Relaxed structures from a DFT study of interstitial H at the perfect screw dislocation in Si (Fd-3m)

They can include metastable forms and reference structures, such as a clean host or a free molecule. Learned potentials proposed many of the starting structures, and made any amorphous part.

The defect in the dipole's cell (HSi576, charge -1), relaxed in r2SCAN:
577
Lattice="20.3435 -18.8596 1.9249 19.8426 18.8596 -1.9245 0 0 15.3992" pbc="T T T"
Si 28.89 9.812 -0.958
Si 13.284 8.967 -0.684
Si 26.655 9.07 -0.736
Si 13.28 6.611 -0.623
Si 24.411 13.009 -0.575
Si 17.764 5.877 -0.461
Si 24.441 5.913 -0.543
Si 19.982 6.684 -0.453
Si 19.973 9.04 -0.493
Si 15.504 9.774 -0.548
Si 22.195 9.845 -0.537
Si 15.505 12.132 -0.513
Si 22.188 12.203 -0.483
Si 17.722 12.935 -0.44
Si 17.792 3.522 -0.323
Si 17.7 15.29 -0.309
Si 19.911 16.106 -0.289
Si 13.571 -0.454 0.048
Si 15.735 0.364 -0.031
Si 39.06 0.387 0.01
Si 19.85 18.458 -0.044
Si 5.596 0.442 0.081
Si 28.78 0.527 0.28
Si 24.655 -3.51 0.386
Si 13.503 -2.813 0.358
Si 5.487 2.786 0.359
Si 34.526 3.472 0.388
Si 32.308 2.649 0.51
Si 11.318 -3.703 0.642
Si 26.88 -2.703 0.562
Si 7.719 3.508 0.61
Si 11.306 -6.022 0.717
Si 7.712 5.882 0.708
Si 30.014 6.667 0.843
Si 29.153 -9.048 0.936
Si 29.16 -6.691 0.855
Si 30.021 9.026 0.918
Si 9.054 -6.688 1.042
Si 9.929 9.008 0.985
Si 9.929 6.647 1.059
Si 31.367 -5.907 1.202
Si 27.751 3.68 1.238
Si 27.762 6 1.166
Si 12.164 9.759 1.2
Si 25.546 9.848 1.237
Si 31.373 -3.53 1.306
Si 14.409 5.845 1.348
Si 25.544 12.213 1.3
Si 6.762 -2.664 1.379
Si 12.204 2.676 1.35
Si 16.632 6.646 1.439
Si 23.327 6.702 1.394
Si 16.625 9.003 1.392
Si 23.319 9.061 1.368
Si 18.846 9.808 1.432
Si 14.384 12.912 1.403
Si 4.543 -3.487 1.501
Si 33.597 -2.804 1.547
Si 25.566 2.786 1.513
Si 14.425 3.487 1.492
Si 21.105 5.902 1.477
Si 18.838 12.164 1.478
Si 21.056 12.97 1.465
Si 10.285 -0.55 1.602
Si 18.917 2.735 1.634
Si 21.13 3.545 1.606
Si 21.027 15.324 1.607
Si 33.474 -0.458 1.813
Si 25.506 0.424 1.815
Si 23.339 -0.383 1.904
Si 2.197 0.418 1.907
Si 12.405 0.352 1.882
Si 18.992 0.384 1.896
Si 35.698 0.36 1.912
Si 16.784 -0.431 1.951
Si 6.676 -0.339 2.028
Si 19.158 -16.12 2.18
Si 21.369 -15.304 2.202
Si 21.282 -3.539 2.203
Si 16.829 -2.784 2.185
Si 23.496 -2.726 2.244
Si 21.349 -12.949 2.332
Si 19.09 -6.699 2.337
Si 21.309 -5.893 2.345
Si 14.617 -3.59 2.289
Si 35.657 2.704 2.264
Si 4.362 3.577 2.285
Si 16.882 -12.219 2.372
Si 23.568 -12.145 2.409
Si 16.876 -9.861 2.422
Si 23.568 -9.787 2.44
Si 19.098 -9.055 2.38
Si 14.63 -5.945 2.419
Si 14.659 -13.025 2.462
Si 25.796 -6.626 2.516
Si 10.153 -2.774 2.509
Si 12.413 -9.092 2.621
Si 25.789 -8.982 2.581
Si 12.416 -6.743 2.629
Si 28.038 -3.504 2.604
Si 31.153 3.479 2.554
Si 28.036 -5.872 2.711
Si 8.814 2.867 2.657
Si 31.151 5.844 2.693
Si 28.801 0.556 2.803
Si 8.71 0.561 2.932
Si 28.892 9.827 2.898
Si 7.934 -5.868 3.034
Si 11.062 5.843 3.049
Si 32.514 -6.749 3.122
Si 28.904 2.862 3.079
Si 26.662 9.072 3.141
Si 7.945 -3.499 3.153
Si 30.249 -2.777 3.24
Si 11.063 3.479 3.185
Si 13.285 6.634 3.234
Si 26.662 6.715 3.151
Si 13.279 8.997 3.174
Si 24.438 5.931 3.319
Si 15.506 9.78 3.303
Si 22.192 9.839 3.307
Si 15.499 12.137 3.339
Si 24.409 12.999 3.264
Si 24.456 3.576 3.438
Si 17.757 5.869 3.386
Si 19.977 6.679 3.391
Si 19.97 9.035 3.353
Si 22.187 12.196 3.362
Si 17.718 12.942 3.413
Si 34.719 -3.591 3.462
Si 3.394 -2.717 3.484
Si 15.564 2.699 3.473
Si 17.781 3.512 3.52
Si 17.695 15.298 3.548
Si 36.928 -2.785 3.56
Si 22.245 2.768 3.553
Si 19.905 16.109 3.568
Si 26.765 -0.345 3.7
Si 3.241 -0.377 3.822
Si 36.874 -0.43 3.786
Si 15.606 0.356 3.826
Si 22.294 0.417 3.818
Si 39.081 0.386 3.836
Si 19.831 18.459 3.832
Si 13.381 -0.46 3.929
Si 20.104 -0.401 3.851
Si 5.406 0.437 3.9
Si 32.495 0.353 3.86
Si 22.495 -16.092 4.101
Si 18.031 -15.344 4.138
Si 17.953 -3.568 4.123
Si 20.165 -2.754 4.099
Si 30.376 -0.552 4.141
Si 24.637 -3.484 4.24
Si 13.487 -2.804 4.206
Si 5.473 2.796 4.21
Si 34.518 3.486 4.25
Si 18.008 -12.987 4.276
Si 24.689 -12.928 4.337
Si 20.228 -12.178 4.267
Si 20.223 -9.82 4.308
Si 15.756 -6.726 4.331
Si 22.441 -6.655 4.297
Si 17.974 -5.924 4.255
Si 13.538 -12.243 4.433
Si 15.757 -9.084 4.363
Si 22.446 -9.014 4.351
Si 24.665 -5.847 4.397
Si 26.858 -2.667 4.378
Si 32.297 2.679 4.389
Si 26.912 -12.148 4.51
Si 13.539 -9.89 4.499
Si 26.912 -9.792 4.525
Si 11.256 -3.527 4.457
Si 7.658 3.686 4.496
Si 11.264 -5.902 4.553
Si 7.671 6.005 4.573
Si 29.146 -6.683 4.707
Si 30.019 6.651 4.684
Si 29.142 -9.043 4.776
Si 9.932 9.02 4.829
Si 30.019 9.014 4.762
Si 9.049 -6.669 4.9
Si 9.925 6.664 4.898
Si 31.4 -6.022 5.031
Si 27.803 5.884 5.029
Si 31.407 -3.702 5.11
Si 27.811 3.509 5.125
Si 12.159 9.777 5.075
Si 25.531 9.873 5.085
Si 6.772 -2.696 5.199
Si 12.215 2.647 5.229
Si 14.41 5.832 5.197
Si 23.312 6.716 5.245
Si 16.628 9 5.241
Si 23.311 9.071 5.218
Si 25.531 12.226 5.153
Si 4.551 -3.503 5.338
Si 14.435 3.469 5.346
Si 21.095 5.911 5.324
Si 16.633 6.64 5.29
Si 18.85 9.806 5.281
Si 18.844 12.163 5.325
Si 14.381 12.914 5.26
Si 21.064 12.971 5.313
Si 33.594 -2.813 5.388
Si 25.576 2.793 5.366
Si 8.691 0.532 5.454
Si 18.907 2.738 5.478
Si 21.117 3.557 5.451
Si 21.041 15.328 5.452
Si 25.688 0.45 5.644
Si 33.66 -0.453 5.694
Si 6.572 -0.372 5.733
Si 18.968 0.386 5.723
Si 16.779 -0.433 5.753
Si 23.463 -0.367 5.75
Si 2.195 0.416 5.807
Si 35.826 0.361 5.77
Si 12.302 0.322 5.877
Si 19.166 -16.123 6.025
Si 21.378 -15.312 6.048
Si 16.821 -2.784 6.02
Si 14.612 -3.595 6.131
Si 21.291 -3.526 6.059
Si 23.507 -2.709 6.112
Si 35.675 2.702 6.106
Si 4.358 3.576 6.141
Si 21.355 -12.956 6.181
Si 16.883 -12.211 6.225
Si 19.101 -9.048 6.233
Si 19.095 -6.691 6.19
Si 21.315 -5.883 6.199
Si 14.661 -13.015 6.323
Si 23.574 -12.151 6.259
Si 16.879 -9.854 6.275
Si 23.568 -9.794 6.292
Si 14.629 -5.949 6.258
Si 12.407 -9.09 6.442
Si 25.794 -9.01 6.427
Si 12.407 -6.733 6.429
Si 25.786 -6.646 6.366
Si 27.999 -3.493 6.432
Si 8.822 2.755 6.363
Si 31.123 3.48 6.431
Si 10.163 -2.883 6.504
Si 28.012 -5.864 6.561
Si 31.135 5.849 6.551
Si 30.353 -0.578 6.663
Si 28.891 9.815 6.742
Si 10.268 -0.578 6.781
Si 7.917 -5.862 6.893
Si 11.043 5.846 6.891
Si 32.501 -6.726 7.019
Si 7.916 -3.497 7.033
Si 30.252 -2.885 6.951
Si 11.031 3.478 7.006
Si 26.653 6.727 6.953
Si 13.284 8.967 7.017
Si 26.656 9.075 6.963
Si 28.914 2.755 7.072
Si 13.28 6.611 7.077
Si 24.412 13.009 7.126
Si 17.764 5.877 7.239
Si 24.434 5.937 7.156
Si 19.983 6.684 7.247
Si 19.973 9.04 7.207
Si 15.504 9.773 7.151
Si 22.196 9.844 7.164
Si 15.503 12.131 7.187
Si 22.189 12.203 7.217
Si 34.705 -3.591 7.313
Si 3.415 -2.719 7.326
Si 15.583 2.706 7.333
Si 24.446 3.588 7.28
Si 17.721 12.934 7.259
Si 36.916 -2.783 7.418
Si 22.235 2.778 7.388
Si 17.793 3.522 7.377
Si 17.7 15.29 7.391
Si 19.912 16.105 7.41
Si 32.389 0.321 7.565
Si 22.284 0.428 7.62
Si 13.572 -0.453 7.748
Si 3.372 -0.375 7.68
Si 20.081 -0.399 7.676
Si 36.87 -0.433 7.685
Si 26.651 -0.347 7.693
Si 15.736 0.364 7.669
Si 39.06 0.387 7.71
Si 19.851 18.458 7.656
Si 5.596 0.443 7.781
Si 20.146 -2.751 7.941
Si 22.489 -16.09 7.962
Si 18.041 -15.338 7.983
Si 17.937 -3.563 7.966
Si 28.779 0.536 7.99
Si 18.015 -12.984 8.123
Si 20.233 -12.176 8.113
Si 22.44 -6.656 8.149
Si 17.963 -5.92 8.102
Si 24.639 -3.493 8.101
Si 13.504 -2.812 8.057
Si 5.487 2.788 8.059
Si 34.524 3.47 8.087
Si 24.691 -12.928 8.196
Si 20.226 -9.82 8.156
Si 15.751 -9.082 8.214
Si 22.447 -9.014 8.201
Si 15.745 -6.724 8.18
Si 32.306 2.649 8.209
Si 13.524 -12.231 8.286
Si 13.524 -9.866 8.347
Si 24.662 -5.855 8.252
Si 11.319 -3.702 8.342
Si 26.852 -2.663 8.256
Si 7.719 3.512 8.309
Si 26.905 -12.126 8.408
Si 26.908 -9.775 8.404
Si 11.307 -6.021 8.416
Si 7.711 5.887 8.407
Si 30.015 6.671 8.542
Si 29.148 -9.039 8.622
Si 29.141 -6.68 8.555
Si 30.022 9.029 8.618
Si 9.055 -6.686 8.742
Si 9.925 9.019 8.68
Si 9.927 6.655 8.754
Si 31.355 -5.903 8.897
Si 27.748 3.687 8.939
Si 27.763 6.004 8.864
Si 12.161 9.764 8.898
Si 25.546 9.849 8.938
Si 31.345 -3.527 9.002
Si 14.41 5.845 9.049
Si 25.545 12.213 9
Si 6.763 -2.664 9.079
Si 12.205 2.677 9.05
Si 16.633 6.646 9.139
Si 23.325 6.706 9.101
Si 16.626 9.003 9.092
Si 23.319 9.063 9.072
Si 18.846 9.807 9.133
Si 14.379 12.913 9.1
Si 4.545 -3.487 9.201
Si 33.578 -2.804 9.24
Si 25.556 2.808 9.202
Si 14.426 3.487 9.192
Si 21.105 5.904 9.179
Si 18.838 12.163 9.178
Si 21.056 12.968 9.165
Si 10.286 -0.549 9.303
Si 18.918 2.736 9.335
Si 21.13 3.548 9.31
Si 21.028 15.323 9.306
Si 33.468 -0.459 9.514
Si 25.506 0.464 9.536
Si 23.339 -0.354 9.594
Si 2.197 0.418 9.607
Si 12.406 0.353 9.582
Si 18.991 0.386 9.6
Si 35.693 0.358 9.612
Si 16.784 -0.43 9.652
Si 6.676 -0.339 9.728
Si 19.158 -16.121 9.88
Si 21.369 -15.304 9.901
Si 21.267 -3.534 9.897
Si 16.832 -2.784 9.883
Si 23.462 -2.691 9.937
Si 21.349 -12.949 10.032
Si 19.087 -6.697 10.033
Si 21.303 -5.89 10.046
Si 14.62 -3.589 9.988
Si 35.653 2.702 9.963
Si 4.362 3.578 9.985
Si 16.881 -12.22 10.071
Si 23.568 -12.144 10.108
Si 16.876 -9.861 10.121
Si 23.57 -9.786 10.142
Si 19.097 -9.055 10.08
Si 14.632 -5.944 10.118
Si 14.658 -13.025 10.161
Si 25.796 -6.611 10.222
Si 10.154 -2.774 10.21
Si 31.153 3.484 10.249
Si 12.414 -9.09 10.32
Si 25.788 -8.968 10.283
Si 12.418 -6.742 10.328
Si 28.043 -3.477 10.253
Si 28.035 -5.848 10.411
Si 8.814 2.869 10.356
Si 31.155 5.847 10.391
Si 28.757 0.562 10.515
Si 8.711 0.562 10.631
Si 28.893 9.827 10.598
Si 7.935 -5.867 10.734
Si 11.06 5.849 10.747
Si 32.506 -6.744 10.821
Si 28.909 2.862 10.772
Si 26.662 9.071 10.842
Si 7.946 -3.498 10.854
Si 30.232 -2.759 10.941
Si 11.062 3.483 10.883
Si 13.284 6.636 10.933
Si 26.662 6.714 10.852
Si 13.277 8.999 10.872
Si 24.44 5.926 11.024
Si 15.504 9.782 11.002
Si 22.192 9.838 11.011
Si 15.497 12.139 11.036
Si 24.409 12.999 10.964
Si 24.463 3.57 11.144
Si 17.757 5.869 11.087
Si 19.977 6.678 11.094
Si 19.97 9.034 11.055
Si 22.187 12.195 11.063
Si 17.716 12.942 11.111
Si 34.711 -3.59 11.156
Si 3.394 -2.717 11.183
Si 15.566 2.698 11.174
Si 17.782 3.513 11.222
Si 17.692 15.298 11.244
Si 36.923 -2.785 11.256
Si 26.751 -0.46 11.324
Si 22.249 2.768 11.255
Si 19.904 16.109 11.266
Si 3.242 -0.377 11.521
Si 36.873 -0.431 11.484
Si 15.608 0.356 11.527
Si 22.297 0.417 11.52
Si 39.08 0.385 11.535
Si 19.831 18.459 11.53
Si 13.382 -0.46 11.63
Si 20.107 -0.401 11.553
Si 5.407 0.438 11.599
Si 32.486 0.355 11.559
Si 22.496 -16.091 11.8
Si 18.027 -15.348 11.838
Si 17.952 -3.568 11.824
Si 20.163 -2.753 11.801
Si 30.36 -0.533 11.836
Si 24.559 -3.502 11.913
Si 13.49 -2.804 11.907
Si 5.474 2.797 11.91
Si 34.515 3.487 11.95
Si 18.004 -12.992 11.975
Si 24.69 -12.927 12.036
Si 20.223 -12.184 11.966
Si 20.217 -9.829 12.007
Si 22.435 -9.025 12.05
Si 15.757 -6.725 12.03
Si 22.432 -6.673 11.991
Si 17.974 -5.923 11.955
Si 13.54 -12.24 12.133
Si 15.758 -9.082 12.063
Si 24.645 -5.857 12.101
Si 26.843 -3.019 12.133
Si 32.294 2.681 12.085
Si 26.912 -12.142 12.209
Si 13.541 -9.887 12.199
Si 26.913 -9.786 12.225
Si 11.258 -3.527 12.157
Si 7.659 3.687 12.195
Si 11.266 -5.902 12.253
Si 7.671 6.007 12.271
Si 29.148 -6.676 12.403
H 26.815 -4.623 12.44
Si 30.018 6.647 12.383
Si 29.143 -9.034 12.476
Si 9.93 9.025 12.53
Si 30.019 9.011 12.461
Si 9.051 -6.669 12.6
Si 9.925 6.668 12.599
Si 31.399 -6.018 12.733
Si 27.802 5.877 12.728
Si 31.403 -3.695 12.81
Si 27.812 3.5 12.816
Si 12.159 9.78 12.775
Si 25.531 9.871 12.786
Si 6.772 -2.696 12.899
Si 12.215 2.648 12.928
Si 14.409 5.833 12.896
Si 16.626 9.001 12.94
Si 23.313 9.065 12.922
Si 25.531 12.225 12.853
Si 4.551 -3.503 13.038
Si 14.434 3.47 13.045
Si 21.097 5.907 13.028
Si 16.632 6.641 12.989
Si 23.316 6.708 12.95
Si 18.849 9.806 12.98
Si 18.842 12.164 13.024
Si 14.384 12.915 12.96
Si 21.063 12.972 13.013
Si 33.592 -2.812 13.083
Si 25.592 2.74 13.057
Si 8.691 0.532 13.152
Si 18.909 2.736 13.18
Si 21.12 3.552 13.155
Si 21.038 15.329 13.151
Si 25.724 0.385 13.29
Si 33.659 -0.453 13.389
Si 6.572 -0.372 13.432
Si 23.479 -0.378 13.442
Si 18.971 0.384 13.424
Si 16.781 -0.434 13.455
Si 2.195 0.416 13.506
Si 35.825 0.361 13.468
Si 12.302 0.323 13.576
Si 19.165 -16.124 13.724
Si 21.377 -15.313 13.747
Si 16.824 -2.785 13.724
Si 14.614 -3.595 13.833
Si 21.283 -3.533 13.764
Si 23.493 -2.716 13.808
Si 35.674 2.702 13.804
Si 4.358 3.575 13.841
Si 21.355 -12.957 13.88
Si 16.882 -12.213 13.924
Si 19.099 -9.051 13.932
Si 19.093 -6.694 13.89
Si 21.313 -5.891 13.893
Si 14.661 -13.016 14.022
Si 23.574 -12.151 13.958
Si 16.878 -9.855 13.975
Si 23.569 -9.795 13.989
Si 14.631 -5.95 13.959
Si 12.407 -9.091 14.142
Si 25.796 -9.009 14.131
Si 12.408 -6.734 14.13
Si 25.79 -6.647 14.055
Si 8.822 2.755 14.062
Si 31.122 3.477 14.132
Si 28.066 -3.522 14.174
Si 10.163 -2.883 14.203
Si 28.026 -5.876 14.275
Si 31.134 5.847 14.25
Si 30.365 -0.573 14.357
Si 10.267 -0.578 14.48
Si 7.917 -5.863 14.593
Si 11.043 5.845 14.59
Si 32.506 -6.724 14.716
Si 7.916 -3.498 14.732
Si 30.289 -2.874 14.677
Si 11.031 3.477 14.706
Si 26.653 6.721 14.652
Si 28.912 2.751 14.768
Si 34.707 -3.59 15.009
Si 3.413 -2.72 15.025
Si 15.582 2.706 15.032
Si 24.459 3.552 14.972
Si 36.917 -2.782 15.116
Si 22.242 2.763 15.092
Si 32.395 0.324 15.263
Si 22.297 0.409 15.316
Si 3.371 -0.376 15.38
Si 20.088 -0.405 15.376
Si 26.668 -0.389 15.375
Si 36.87 -0.432 15.383
Si 20.149 -2.756 15.648
Si 22.49 -16.09 15.661
Si 18.041 -15.338 15.683
Si 17.938 -3.565 15.673
Si 18.014 -12.984 15.822
Si 20.232 -12.178 15.812
Si 22.44 -6.661 15.844
Si 17.964 -5.921 15.804
Si 24.692 -12.928 15.895
Si 20.225 -9.822 15.855
Si 15.751 -9.083 15.914
Si 22.446 -9.017 15.897
Si 15.746 -6.725 15.882
Si 24.665 -5.868 15.942
Si 13.523 -12.232 15.986
Si 13.523 -9.867 16.047
Si 26.908 -12.129 16.109
Si 26.914 -9.78 16.102
